Relaxed crystal structures

Pd5Te7 (C2/m), relaxed in r2SCAN:
{"group": "C2/m", "cell": {"a": 13.587, "b": 4.015, "c": 11.571, "beta": 112.05}, "sites": [["Pd", "2a", 0, 0, 0], ["Pd", "4i", 0.1094, 0, 0.4251], ["Pd", "4i", 0.3156, 0, 0.1548], ["Te", "2d", 0, 0.5, 0.5], ["Te", "4i", 0.0477, 0, 0.7971], ["Te", "4i", 0.2871, 0, 0.6367], ["Te", "4i", 0.3314, 0, 0.9133]]}

CoPdGe (Pnma), relaxed in r2SCAN:
{"group": "Pnma", "cell": {"a": 6.027, "b": 3.766, "c": 7.069}, "sites": [["Pd", "4c", 0.0321, 0.25, 0.6723], ["Co", "4c", 0.1447, 0.25, 0.0595], ["Ge", "4c", 0.7672, 0.25, 0.1263]]}

FePd3Si2 (P21/m), relaxed in r2SCAN:
{"group": "P2_1/m", "cell": {"a": 6.436, "b": 3.489, "c": 7.264, "beta": 91.19}, "sites": [["Fe", "2e", 0.119, 0.25, 0.0583], ["Pd", "2e", 0.6419, 0.25, 0.4303], ["Pd", "2e", 0.0301, 0.25, 0.6657], ["Pd", "2e", 0.5417, 0.25, 0.8447], ["Si", "2e", 0.7573, 0.25, 0.1264], ["Si", "2e", 0.2548, 0.25, 0.3566]]}

FePd3Si2 (P21/m), relaxed in PBEsol:
{"group": "P2_1/m", "cell": {"a": 6.249, "b": 3.548, "c": 7.182, "beta": 91.21}, "sites": [["Fe", "2e", 0.1213, 0.25, 0.0565], ["Pd", "2e", 0.6444, 0.25, 0.4331], ["Pd", "2e", 0.0332, 0.25, 0.6686], ["Pd", "2e", 0.5369, 0.25, 0.8432], ["Si", "2e", 0.7595, 0.25, 0.1241], ["Si", "2e", 0.2523, 0.25, 0.3541]]}

CoPdSn (P4/nmm), relaxed in r2SCAN:
{"group": "P4/nmm", "origin": 2, "cell": {"a": 3.869, "c": 6.609}, "sites": [["Co", "2a", 0.75, 0.25, 0], ["Pd", "2c", 0.25, 0.25, 0.2993], ["Sn", "2c", 0.25, 0.25, 0.7115]]}

CoPdSn (P4/nmm), no spin, relaxed in r2SCAN:
{"group": "P4/nmm", "origin": 2, "cell": {"a": 3.892, "c": 6.29}, "sites": [["Co", "2a", 0.75, 0.25, 0], ["Pd", "2c", 0.25, 0.25, 0.3126], ["Sn", "2c", 0.25, 0.25, 0.7388]]}

Co2Pd3ZnAl3 (I4mm), relaxed in r2SCAN:
{"group": "I4mm", "cell": {"a": 2.978, "c": 27.157}, "sites": [["Co", "2a", 0, 0, 0], ["Co", "2a", 0, 0, 0.5442], ["Al", "2a", 0, 0, 0.0973], ["Pd", "2a", 0, 0, 0.655], ["Al", "2a", 0, 0, 0.2142], ["Pd", "2a", 0, 0, 0.7725], ["Al", "2a", 0, 0, 0.3309], ["Pd", "2a", 0, 0, 0.8866], ["Zn", "2a", 0, 0, 0.4469]]}

CoPdGe (Cmcm), relaxed in r2SCAN:
{"group": "Cmcm", "cell": {"a": 3.817, "b": 8.619, "c": 5.005}, "sites": [["Co", "4a", 0, 0, 0], ["Pd", "4c", 0, 0.2984, 0.25], ["Ge", "4c", 0, 0.6056, 0.25]]}

CoPdGe (Cmcm), no spin, relaxed in r2SCAN:
{"group": "Cmcm", "cell": {"a": 3.66, "b": 8.667, "c": 5.032}, "sites": [["Co", "4a", 0, 0, 0], ["Pd", "4c", 0, 0.2974, 0.25], ["Ge", "4c", 0, 0.6003, 0.25]]}

Co4Pd4SnGe3 (Amm2), relaxed in r2SCAN:
{"group": "Amm2", "cell": {"a": 10.135, "b": 3.905, "c": 8.7}, "sites": [["Co", "4c", 0.1318, 0, -0.0014], ["Co", "4c", 0.3775, 0, 0], ["Pd", "2a", 0, 0, 0.3207], ["Sn", "2a", 0, 0, 0.6283], ["Pd", "4c", 0.2635, 0, 0.7071], ["Ge", "4c", 0.2533, 0, 0.3981], ["Pd", "2b", 0.5, 0, 0.2963], ["Ge", "2b", 0.5, 0, 0.6016]]}

CoPdGe (Cmcm), relaxed in PBEsol:
{"group": "Cmcm", "cell": {"a": 3.725, "b": 8.597, "c": 4.952}, "sites": [["Co", "4a", 0, 0, 0], ["Pd", "4c", 0, 0.2968, 0.25], ["Ge", "4c", 0, 0.6029, 0.25]]}

Co2Pd2GaAs (Amm2), relaxed in r2SCAN:
{"group": "Amm2", "cell": {"a": 5.017, "b": 3.84, "c": 8.626}, "sites": [["Co", "4c", 0.2499, 0, 0], ["Pd", "2a", 0, 0, 0.3014], ["Ga", "2a", 0, 0, 0.6134], ["Pd", "2b", 0.5, 0, 0.703], ["As", "2b", 0.5, 0, 0.4015]]}

CoPdGe (P4/nmm), relaxed in r2SCAN:
{"group": "P4/nmm", "origin": 2, "cell": {"a": 3.602, "c": 6.315}, "sites": [["Co", "2a", 0.75, 0.25, 0], ["Pd", "2c", 0.25, 0.25, 0.361], ["Ge", "2c", 0.25, 0.25, 0.753]]}

CoPdGe (P-62m), relaxed in r2SCAN:
{"group": "P-62m", "cell": {"a": 6.207, "c": 3.696}, "sites": [["Co", "3f", 0.2441, 0, 0], ["Pd", "3g", 0.591, 0, 0.5], ["Ge", "2c", "1/3", "2/3", 0], ["Ge", "1b", 0, 0, 0.5]]}
